Relaxed structures: Zn0.375Cd0.625Se/Cd0.5625Mg0.4375S on Zn0.625Cd0.375Se(001)

Each layer is strained to the substrate's lattice, and an alloy is one quasirandom cell.

Bulk Zn0.375Cd0.625Se, strained in its (001) plane (Zn0.375Cd0.625Se), relaxed in r2SCAN+rVV10:
{"group": "Pm", "cell": {"a": 8.235, "b": 8.235, "c": 12.189, "beta": 90.0}, "sites": [["Cd", "1a", 0.0038, 0, 0.0688], ["Cd", "1a", 0.4916, 0, 0.5571], ["Cd", "1a", 0.4964, 0, 0.0681], ["Cd", "1b", 0.4974, 0.5, 0.0679], ["Cd", "2c", 0.2446, 0.2561, 0.8064], ["Cd", "2c", 0.7553, 0.2555, 0.3166], ["Cd", "2c", 0.7566, 0.256, 0.8073], ["Se", "1a", 0.2343, 0, 0.4273], ["Se", "1a", 0.25, 0, 0.9327], ["Se", "1a", 0.7503, 0, 0.937], ["Se", "1a", 0.7621, 0, 0.4433], ["Se", "1b", 0.2361, 0.5, 0.9445], ["Se", "1b", 0.249, 0.5, 0.4375], ["Se", "1b", 0.7487, 0.5, 0.4534], ["Se", "1b", 0.7654, 0.5, 0.949], ["Se", "2c", 0.0018, 0.25, 0.6672], ["Se", "2c", 0.0141, 0.2639, 0.191], ["Se", "2c", 0.4866, 0.2499, 0.2018], ["Se", "2c", 0.4995, 0.2645, 0.6784], ["Zn", "1a", 0.0044, 0, 0.556], ["Zn", "1b", 0.0043, 0.5, 0.5562], ["Zn", "1b", 0.0049, 0.5, 0.0691], ["Zn", "1b", 0.4935, 0.5, 0.5571], ["Zn", "2c", 0.2454, 0.2545, 0.3187]]}

A superlattice of the two layers (28 Cd, 11 Mg, 24 S, 24 Se and 9 Zn atoms), relaxed in r2SCAN:
96
Lattice="8.235 0 0 0 8.235 0 0 0 35.333" pbc="T T T"
Zn 8.216 0.058 0.746
Cd 4.12 0.031 0.814
Cd 4.125 4.095 0.805
Cd 8.223 4.11 0.782
Se 1.921 0.122 2.26
Se 6.302 0.115 2.286
Se 2.05 4.011 2.404
Se 6.181 4.015 2.43
Zn 2.014 2.021 3.826
Zn 6.214 2.02 3.843
Cd 2.005 6.231 3.8
Cd 6.226 6.229 3.827
Se 4.11 1.933 5.159
Se 0.001 2.053 5.29
Se 4.108 6.277 5.355
Se 0.007 6.167 5.489
Zn 0.002 0.037 6.741
Zn 4.113 0.036 6.731
Zn 0.003 4.064 6.756
Cd 4.116 4.051 6.752
Se 2.057 0.02 8.097
Se 6.176 0.018 8.092
Se 1.939 4.114 8.239
Se 6.297 4.113 8.235
Cd 2.004 2.015 9.804
Cd 6.235 2.013 9.801
Cd 2.005 6.236 9.808
Cd 6.232 6.236 9.806
Se 4.12 2.054 11.332
Se 4.119 6.18 11.379
Se 0.002 1.932 11.501
Se 0.001 6.318 11.548
Zn 0.006 0.039 13.048
Cd 4.117 0.027 12.99
Cd 0.005 4.103 12.983
Cd 4.116 4.09 12.976
Se 1.973 0.103 14.525
Se 6.267 0.107 14.515
Se 2.066 4.013 14.613
Se 6.173 4.009 14.603
Zn 6.181 2.034 16.047
Cd 6.176 6.203 16.039
Zn 2.058 2.034 16.053
Cd 2.062 6.202 16.062
Se -0.001 2.036 17.429
Se 4.121 2.069 17.438
Se 4.129 6.131 17.669
Se 8.227 6.189 17.656
Mg 4.127 4.044 19.11
Cd 8.219 4.044 19.146
Cd 4.132 0.05 19.154
Cd 8.224 0.064 19.192
S 2.126 4.135 20.522
S 6.103 4.068 20.57
S 2.068 8.207 20.647
S 6.169 0.018 20.691
Mg 2.065 6.134 21.948
Mg 6.168 6.129 21.93
Cd 2.072 2.094 22.04
Mg 6.171 2.079 21.997
S 4.123 6.095 23.292
S 8.229 6.091 23.279
S 4.199 2.119 23.425
S 8.163 2.123 23.406
Cd 4.142 8.186 24.742
Cd 8.211 8.188 24.744
Mg 4.14 4.146 24.776
Mg 8.216 4.144 24.777
S 2.063 4.122 26.072
S 6.175 4.198 26.143
S 2.065 8.228 26.198
S 6.171 8.172 26.271
Cd 2.082 2.099 27.619
Cd 6.156 2.106 27.606
Cd 2.085 6.134 27.633
Mg 6.16 6.144 27.622
S 8.173 6.156 28.988
S 4.121 2.146 29.146
S 8.234 2.085 29.071
S 4.189 6.084 29.066
Cd 8.21 4.152 30.541
Cd 4.141 8.206 30.474
Cd 8.211 8.208 30.473
Mg 4.135 4.147 30.568
S 2.097 4.22 31.942
S 2.055 8.148 31.919
S 6.133 4.149 32.015
S 6.179 8.218 31.995
Cd 2.038 2.054 33.279
Mg 6.19 2.052 33.289
Mg 2.036 6.202 33.387
Mg 6.19 6.2 33.381
S 4.174 2.063 34.636
S 8.175 1.968 34.715
S 4.114 6.181 34.687
S 8.229 6.303 34.775
